Relaxed structures: Pm-3m TiRu(110) on Fm-3m SnTe(100)

3 cells of TiRu(110) on 2 of SnTe(100), with [1-10] along [011]; the film is strained by +3.4% and −2.5% in the plane and −0.9% along its normal. The learned potential PET-MAD placed the film on the substrate, for up to three pairs of terminations. DFT then relaxed up to 6 Å on each side of the interface, with the rest of the substrate held and the rest of the film rigid, and the same atoms of each slab alone.

The interface (18 Ru, 14 Sn, 14 Te and 18 Ti atoms), relaxed in r2SCAN+rVV10:
64
Lattice="4.4811 0 0 0 8.9622 0 0 0 46.08" pbc="T T F"
Te 2.231 2.232 6.967
Te 2.231 6.713 6.967
Sn 0 0.02 7.071
Sn 0 4.501 7.071
Sn 2.232 2.244 9.989
Sn 2.232 6.725 9.989
Te 4.465 4.472 10.055
Te 4.465 8.953 10.055
Sn 0 0 13.289
Te 2.24 2.24 13.289
Sn 0 4.481 13.289
Te 2.24 6.722 13.289
Te 0 0 16.457
Sn 2.24 2.24 16.457
Te 0 4.481 16.457
Sn 2.24 6.722 16.457
Sn 0 0 19.626
Te 2.24 2.24 19.626
Sn 0 4.481 19.626
Te 2.24 6.722 19.626
Te 0.017 0 22.642
Te 0.012 4.481 22.695
Sn 2.039 2.245 22.756
Sn 2.039 6.719 22.756
Sn 1.326 2.148 25.961
Sn 1.326 6.833 25.96
Te 3.444 0.01 26.084
Te 3.139 4.491 26.232
Ti 4.408 1.493 28.409
Ti 4.408 7.491 28.409
Ru 2.089 0.011 28.452
Ru 2.224 3.016 28.462
Ti 0.097 4.492 28.457
Ru 2.224 5.968 28.462
Ru 4.442 0.011 30.549
Ti 2.197 1.498 30.55
Ti 2.198 7.486 30.549
Ru 4.47 2.995 30.557
Ti 2.266 4.492 30.584
Ru 4.47 5.989 30.557
Ru 2.212 0.011 32.705
Ti 4.455 1.503 32.709
Ru 2.229 2.997 32.706
Ti 4.48 4.492 32.715
Ru 2.229 5.987 32.706
Ti 4.455 7.482 32.709
Ru 4.465 0.011 34.824
Ru 4.465 2.998 34.824
Ru 4.465 5.986 34.824
Ti 2.223 1.505 34.856
Ti 2.223 4.492 34.856
Ti 2.223 7.48 34.856
Ru 2.224 0.011 36.983
Ti 4.464 1.505 37.048
Ru 2.224 2.998 36.983
Ti 4.464 4.492 37.048
Ru 2.224 5.985 36.983
Ti 4.464 7.48 37.048
Ru 4.464 0.009 38.976
Ru 4.464 2.997 38.976
Ru 4.464 5.984 38.976
Ti 2.225 1.505 39.144
Ti 2.225 4.493 39.144
Ti 2.225 7.48 39.144

The strained slab of Pm-3m TiRu(110) alone (18 Ru and 18 Ti atoms), relaxed in r2SCAN+rVV10:
36
Lattice="4.4811 0 0 0 8.9622 0 0 0 24" pbc="T T F"
Ti 0.007 1.508 6.64
Ti 0.009 4.496 6.639
Ti 0.008 7.483 6.64
Ru 2.261 0.014 6.779
Ru 2.261 3.001 6.778
Ru 2.258 5.989 6.778
Ti 2.252 4.495 8.75
Ru 0.012 0.014 8.785
Ti 2.252 1.508 8.751
Ru 0.012 3.002 8.784
Ru 0.012 5.989 8.784
Ti 2.252 7.483 8.751
Ru 2.252 0.014 10.938
Ti 0.011 1.508 10.92
Ru 2.252 3.002 10.938
Ti 0.011 4.496 10.92
Ru 2.252 5.989 10.938
Ti 0.011 7.483 10.92
Ru 0.012 0.015 13.04
Ru 0.012 3.002 13.04
Ru 0.012 5.989 13.04
Ti 2.251 1.509 13.071
Ti 2.251 4.496 13.071
Ti 2.251 7.484 13.071
Ru 2.252 0.014 15.199
Ru 2.252 3.002 15.199
Ru 2.252 5.989 15.199
Ti 0.011 1.509 15.264
Ti 0.011 4.496 15.264
Ti 0.011 7.483 15.264
Ru 0.01 0.013 17.192
Ru 0.01 3 17.192
Ru 0.01 5.988 17.192
Ti 2.253 1.509 17.36
Ti 2.253 4.497 17.36
Ti 2.253 7.484 17.36
